Relaxed structures from a DFT study of a free-standing (001) film of 6 cation layers cut from polar orthorhombic (Pca21) ZrO2; polar axis c, with 2 HF taken up on each face per 27 Å² cell, faces named by its polarization as cut

They can include metastable forms, forms that only their symmetry keeps from distorting, and reference structures, such as a clean host or a free molecule. Many lattices were held, and may come from another functional. Learned potentials proposed many of the starting structures, and made any amorphous part.

A film (4 F, 4 H, 24 O and 12 Zr atoms), relaxed in r2SCAN+rVV10:
44
Lattice="5.0622 0 0 0 5.2732 0 0 0 30.1" pbc="T T F"
H 0.852 1.77 7.008
H 4.204 4.406 7.008
F 2.211 0.484 7.078
F 2.844 3.121 7.077
O 0.283 2.427 7.436
O 4.773 5.063 7.437
Zr 3.65 1.461 8.306
Zr 1.407 4.098 8.306
O 2.335 2.512 9.454
O 2.721 5.148 9.455
O 4.856 1.178 9.94
O 0.202 3.815 9.941
Zr 1.087 2.25 11.09
Zr 3.97 4.887 11.09
O 2.521 1.017 12.062
O 2.537 3.654 12.061
O 0.006 0.825 12.482
O 5.052 3.461 12.482
Zr 3.605 2.232 13.449
Zr 1.454 4.868 13.449
O 2.767 0.636 14.595
O 2.293 3.272 14.595
O 4.828 2.052 15.114
O 0.232 4.688 15.114
Zr 3.99 0.462 16.262
Zr 1.07 3.098 16.262
O 2.522 1.865 17.222
O 2.538 4.501 17.222
O 0.01 1.679 17.653
O 5.05 4.316 17.653
Zr 1.458 0.444 18.615
Zr 3.602 3.081 18.615
O 2.743 1.511 19.769
O 2.317 4.148 19.768
O 0.202 0.201 20.258
O 4.859 2.838 20.258
Zr 3.993 1.246 21.413
Zr 1.067 3.882 21.413
F 2.272 0.269 22.207
F 2.788 2.906 22.206
O 0.294 2.298 22.686
O 4.766 4.934 22.686
H 0.928 1.695 23.092
H 4.132 4.331 23.092

A film (4 F, 4 H, 24 O and 12 Zr atoms), relaxed in r2SCAN+rVV10:
44
Lattice="5.0622 0 0 0 5.2732 0 0 0 30.5" pbc="T T F"
H 1.612 0.987 7.006
H 3.466 3.625 7.008
O 2.245 0.385 7.415
O 2.833 3.022 7.414
F 0.265 2.416 7.901
F 4.812 5.053 7.902
Zr 3.606 1.44 8.69
Zr 1.472 4.076 8.69
O 2.333 2.483 9.844
O 2.744 5.12 9.844
O 4.853 1.185 10.339
O 0.224 3.821 10.339
Zr 1.078 2.25 11.491
Zr 3.998 4.886 11.491
O 2.527 1.013 12.449
O 2.55 3.649 12.449
O 0.017 0.832 12.886
O 5.06 3.468 12.887
Zr 3.607 2.231 13.841
Zr 1.47 4.867 13.841
O 2.788 0.626 14.984
O 2.288 3.262 14.984
O 4.82 2.074 15.518
O 0.257 4.711 15.518
Zr 4 0.469 16.661
Zr 1.075 3.106 16.661
O 2.529 1.869 17.616
O 2.547 4.506 17.616
O 0.019 1.687 18.052
O 5.057 4.324 18.053
Zr 1.466 0.45 19.012
Zr 3.609 3.087 19.012
O 2.752 1.517 20.164
O 2.323 4.153 20.164
O 0.211 0.213 20.657
O 4.864 2.849 20.656
Zr 4.001 1.256 21.811
Zr 1.074 3.893 21.811
F 2.28 0.28 22.602
F 2.795 2.916 22.601
O 0.3 2.311 23.086
O 4.775 4.947 23.086
H 0.934 1.708 23.493
H 4.142 4.344 23.494

A film (4 F, 4 H, 24 O and 12 Zr atoms), relaxed in r2SCAN+rVV10:
44
Lattice="5.0622 0 0 0 5.2732 0 0 0 30.4" pbc="T T F"
H 1.605 0.958 6.977
H 3.458 3.595 6.978
O 2.238 0.356 7.386
O 2.825 2.992 7.386
F 0.258 2.389 7.873
F 4.805 5.025 7.874
Zr 3.598 1.412 8.661
Zr 1.465 4.048 8.661
O 2.326 2.456 9.816
O 2.737 5.093 9.816
O 4.846 1.16 10.31
O 0.217 3.797 10.31
Zr 1.071 2.228 11.462
Zr 3.992 4.864 11.462
O 2.52 0.99 12.42
O 2.543 3.627 12.42
O 0.009 0.812 12.857
O 5.053 3.448 12.857
Zr 3.6 2.211 13.812
Zr 1.462 4.847 13.812
O 2.777 0.611 14.956
O 2.284 3.247 14.956
O 4.814 2.057 15.487
O 0.248 4.693 15.486
Zr 3.991 0.454 16.63
Zr 1.071 3.092 16.63
O 2.522 1.856 17.59
O 2.539 4.495 17.587
O 0.011 1.672 18.019
O 5.05 4.311 18.02
Zr 1.451 0.437 18.99
Zr 3.608 3.072 18.976
O 2.74 1.508 20.144
O 2.313 4.131 20.124
O 0.207 0.19 20.636
O 4.869 2.827 20.613
Zr 3.984 1.263 21.784
Zr 1.101 3.86 21.771
F 2.279 0.252 22.573
O 2.822 2.916 22.646
O 0.319 2.268 23.035
F 4.757 4.902 23.02
H 3.411 3.547 23.085
H 1.016 1.724 23.423

A film (4 F, 4 H, 24 O and 12 Zr atoms), relaxed in r2SCAN+rVV10:
44
Lattice="5.0622 0 0 0 5.2732 0 0 0 30.1" pbc="T T F"
H 1.598 0.889 7.002
H 3.452 3.526 7.002
O 2.231 0.286 7.409
O 2.818 2.922 7.409
F 0.251 2.318 7.894
F 4.798 4.954 7.894
Zr 3.592 1.341 8.684
Zr 1.458 3.977 8.684
O 2.321 2.386 9.839
O 2.73 5.022 9.84
O 4.841 1.085 10.333
O 0.21 3.722 10.333
Zr 1.066 2.152 11.485
Zr 3.985 4.789 11.485
O 2.514 0.915 12.446
O 2.537 3.551 12.445
O 0.003 0.734 12.88
O 5.048 3.371 12.88
Zr 3.596 2.134 13.838
Zr 1.455 4.77 13.838
O 2.766 0.538 14.983
O 2.285 3.174 14.983
O 4.813 1.972 15.51
O 0.239 4.609 15.51
Zr 3.982 0.37 16.654
Zr 1.069 3.007 16.654
O 2.517 1.774 17.62
O 2.534 4.411 17.62
O 0.004 1.584 18.042
O 5.047 4.221 18.042
Zr 1.436 0.348 19.013
Zr 3.615 2.985 19.013
O 2.731 1.417 20.162
O 2.318 4.054 20.162
O 0.188 0.089 20.651
O 4.862 2.725 20.65
Zr 3.934 1.137 21.799
Zr 1.115 3.774 21.799
O 2.239 0.171 22.671
O 2.81 2.808 22.669
F 0.309 2.115 23.028
F 4.74 4.751 23.028
H 1.67 0.829 23.098
H 3.379 3.466 23.098

A film (4 F, 4 H, 24 O and 12 Zr atoms), relaxed in r2SCAN+rVV10:
44
Lattice="5.0622 0 0 0 5.2732 0 0 0 30.4" pbc="T T F"
H 1.516 0.951 6.999
H 4.182 4.4 7.338
O 2.212 0.407 7.387
F 2.837 3.045 7.402
O 4.772 5.031 7.776
F 0.253 2.423 7.852
Zr 3.61 1.411 8.638
Zr 1.431 4.089 8.65
O 2.324 2.486 9.786
O 2.726 5.121 9.809
O 4.853 1.172 10.279
O 0.22 3.822 10.299
Zr 1.081 2.243 11.431
Zr 3.986 4.882 11.448
O 2.522 1.01 12.404
O 2.542 3.644 12.403
O 0.01 0.825 12.832
O 5.055 3.46 12.834
Zr 3.603 2.228 13.793
Zr 1.46 4.863 13.793
O 2.775 0.627 14.937
O 2.288 3.264 14.938
O 4.82 2.063 15.465
O 0.244 4.7 15.464
Zr 3.991 0.464 16.609
Zr 1.072 3.101 16.609
O 2.523 1.866 17.571
O 2.539 4.505 17.569
O 0.011 1.681 17.999
O 5.051 4.319 18
Zr 1.451 0.447 18.972
Zr 3.609 3.082 18.956
O 2.739 1.518 20.125
O 2.314 4.141 20.104
O 0.206 0.198 20.616
O 4.871 2.835 20.592
Zr 3.984 1.271 21.764
Zr 1.101 3.868 21.751
F 2.279 0.26 22.552
O 2.823 2.925 22.626
O 0.32 2.276 23.015
F 4.758 4.91 22.999
H 3.412 3.554 23.066
H 1.016 1.731 23.401
